Relaxed surfaces of SrPd3O6 (Cmmm)

Miller indices refer to the conventional cell with roughly a = 7.3 Å, b = 10.5 Å, c = 3.3 Å. A slab's termination, or an adsorbate's site, needn't be the most stable one. Unless it was free, the lattice is the bulk crystal's, which may come from another functional.

A (021) slab (24 O, 12 Pd and 4 Sr atoms), relaxed in r2SCAN:
40
Lattice="7.1062 0 0 -3.3422 6.2712 0 0 0 24.9758" pbc="T T F"
O 1.602 1.614 7.93
O 3.093 4.098 7.93
O 0.291 4.091 7.972
Sr -1.772 5.329 8.074
Pd -0.108 2.266 8.541
Pd 1.713 5.301 8.541
Pd 3.304 2.282 8.6
O 6.599 0.305 8.65
O 3.576 0.38 9.151
O 5.111 2.937 9.151
O 0.139 2.471 10.532
O 1.648 4.987 10.532
O -1.262 5.023 10.571
Sr -3.29 6.24 11.046
Pd -1.671 3.143 11.131
Pd 1.906 3.121 11.148
Pd 0.204 6.268 11.131
O 5.078 1.218 11.563
O 2.133 1.268 11.826
O 3.649 3.793 11.826
O -1.318 3.339 13.15
O 0.197 5.864 13.15
O -2.747 5.914 13.413
Pd 2.127 0.864 13.844
Pd 0.424 4.011 13.827
Pd 4.002 3.988 13.844
Sr 5.62 0.892 13.93
O 0.682 2.145 14.444
O 3.592 2.109 14.404
O 2.192 4.661 14.444
O 2.097 0.481 15.825
O 4.326 4.195 15.825
O 6.18 0.556 16.325
Pd 0.617 1.831 16.435
Pd -0.973 4.85 16.376
Pd 2.438 4.866 16.435
Sr 4.102 1.803 16.902
O -0.763 3.034 17.046
O 2.039 3.041 17.004
O 0.728 5.518 17.046

A (001) slab (24 O, 12 Pd and 4 Sr atoms), relaxed in r2SCAN with the first 20 atoms held:
40
Lattice="6.3491 0 0 -2.1361 5.9789 0 0 0 26.5714" pbc="T T F"
Pd 3.175 0 10.892
O 4.863 1.047 10.892
Pd -1.068 2.989 10.892
O -0.65 4.932 10.892
Sr 0 0 12.488
O 2.367 1.007 12.488
O 0.152 2.568 12.488
Pd 2.106 2.989 12.488
O 4.061 3.411 12.488
O 1.846 4.972 12.488
Pd 3.175 0 14.084
O 4.863 1.047 14.084
Pd -1.068 2.989 14.084
O -0.65 4.932 14.084
Sr 0 0 15.68
O 2.367 1.007 15.68
O 0.152 2.568 15.68
Pd 2.106 2.989 15.68
O 4.061 3.411 15.68
O 1.846 4.972 15.68
O 4.706 1.157 7.396
O -0.494 4.822 7.396
Pd 3.175 0 7.724
Pd -1.068 2.989 7.724
Sr 0 0 8.958
O 2.336 1.029 9.399
O 0.183 2.546 9.399
O 4.03 3.433 9.399
O 1.877 4.95 9.399
Pd 2.106 2.989 9.509
Pd 3.175 0 17.302
Pd -1.068 2.989 17.302
O 4.904 1.018 17.369
O -0.691 4.961 17.369
Pd 2.106 2.989 18.482
O 2.352 1.069 18.712
O 0.215 2.574 18.712
O 3.998 3.404 18.712
O 1.861 4.91 18.712
Sr 0 0 19.099
